Relaxed structures: Cmcm VB(010) on P42/mnm GeO2(110)

2 cells of VB(010) on 1 of GeO2(110), with [001] along [001]; the film is strained by +2.6% and −2.7% in the plane and +0.0% along its normal. The learned potential PET-MAD placed the film on the substrate, for up to three pairs of terminations. DFT then relaxed up to 6 Å on each side of the interface, with the rest of the substrate held and the rest of the film rigid, and the same atoms of each slab alone.

The interface (12 B, 12 Ge, 24 O and 12 V atoms), relaxed in r2SCAN+rVV10:
60
Lattice="2.8753 0 0 0 6.2219 0 0 0 43.2" pbc="T T F"
O 2.872 0.003 6.845
O 1.437 1.957 7.943
O 1.436 4.259 7.934
Ge 1.435 6.22 7.919
Ge 2.874 3.109 8.229
O 0 6.217 9.285
O 2.875 3.111 10.026
O 1.437 1.223 11.21
O 1.438 4.997 11.215
Ge 2.875 6.221 11.157
Ge 1.437 3.11 11.266
O 0 3.111 12.422
O 0 0 13.113
Ge 1.438 0 14.323
O 1.438 1.901 14.323
Ge 0 3.111 14.323
O 1.438 4.321 14.323
O 0 0 15.533
O 0 3.111 16.224
Ge 0 0 17.434
O 1.438 1.21 17.434
Ge 1.438 3.111 17.434
O 1.438 5.012 17.434
O 0 3.111 18.644
O 0 0 19.335
O 1.437 4.315 20.44
Ge 2.875 3.13 20.502
O 1.437 1.902 20.572
Ge 1.437 6.2 20.568
O 2.875 6.079 21.807
O 2.874 3.417 22.381
O 1.437 1.376 23.159
Ge 1.437 3.165 23.528
Ge 2.875 0.33 23.743
O 1.437 4.791 24.378
O 2.874 2.812 24.75
V 2.874 4.476 26.011
V 2.874 1.442 26.189
B 1.436 6.117 26.862
B 1.436 3.003 26.968
B 2.874 6.099 27.829
B 2.874 3.018 27.877
V 1.436 1.434 28.523
V 1.436 4.571 28.516
V 2.874 2.997 30.185
V 2.874 6.103 30.174
B 1.436 1.441 30.838
B 1.436 4.552 30.838
B 2.874 1.441 31.852
B 2.874 4.552 31.852
V 1.436 2.997 32.506
V 1.436 6.108 32.506
V 2.874 1.441 34.152
V 2.874 4.552 34.152
B 1.435 2.997 34.821
B 1.435 6.108 34.821
B 2.873 2.993 35.833
B 2.873 6.104 35.833
V 1.435 1.442 36.395
V 1.435 4.552 36.395

The slab of P42/mnm GeO2(110) alone (12 Ge and 24 O atoms), relaxed in r2SCAN+rVV10:
36
Lattice="2.8753 0 0 0 6.2219 0 0 0 32" pbc="T T F"
O 2.872 0.003 6.966
Ge 1.435 6.22 8.041
O 1.437 1.957 8.064
O 1.436 4.259 8.055
Ge 2.874 3.109 8.351
O 0 6.217 9.406
O 2.875 3.111 10.148
O 1.437 1.223 11.332
O 1.438 4.997 11.336
Ge 2.875 6.221 11.278
Ge 1.437 3.11 11.387
O 0 3.111 12.544
O 0 0 13.235
Ge 1.438 0 14.445
O 1.438 1.901 14.445
Ge 0 3.111 14.445
O 1.438 4.321 14.445
O 0 0 15.655
O 0 3.111 16.346
Ge 0 0 17.556
O 1.438 1.21 17.556
Ge 1.438 3.111 17.556
O 1.438 5.012 17.556
O 0 3.111 18.766
O 0 0 19.456
Ge 1.438 0 20.618
O 1.438 1.888 20.666
Ge 0 3.112 20.733
O 1.438 4.335 20.665
O 0 0.001 21.853
O 0 3.113 22.597
Ge 0 0.002 23.65
O 1.438 1.157 23.923
O 1.438 5.069 23.924
Ge 1.438 3.113 23.973
O 0 3.113 25.039

The strained slab of Cmcm VB(010) alone (12 B and 12 V atoms), relaxed in r2SCAN+rVV10:
24
Lattice="2.8753 0 0 0 6.2219 0 0 0 24" pbc="T T F"
V 2.868 1.421 6.922
V 2.868 4.532 6.922
B 1.43 2.977 7.485
B 1.43 6.088 7.485
B 2.868 2.977 8.518
B 2.868 6.088 8.518
V 1.43 1.421 9.167
V 1.43 4.532 9.167
V 2.868 2.976 10.836
V 2.868 6.087 10.836
B 1.43 1.421 11.496
B 1.43 4.532 11.496
B 2.868 1.421 12.509
B 2.868 4.532 12.509
V 1.43 2.977 13.163
V 1.43 6.088 13.163
V 2.868 1.421 14.809
V 2.868 4.532 14.809
B 1.429 2.977 15.478
B 1.429 6.088 15.478
B 2.868 2.974 16.491
B 2.868 6.085 16.491
V 1.429 1.422 17.052
V 1.429 4.533 17.052
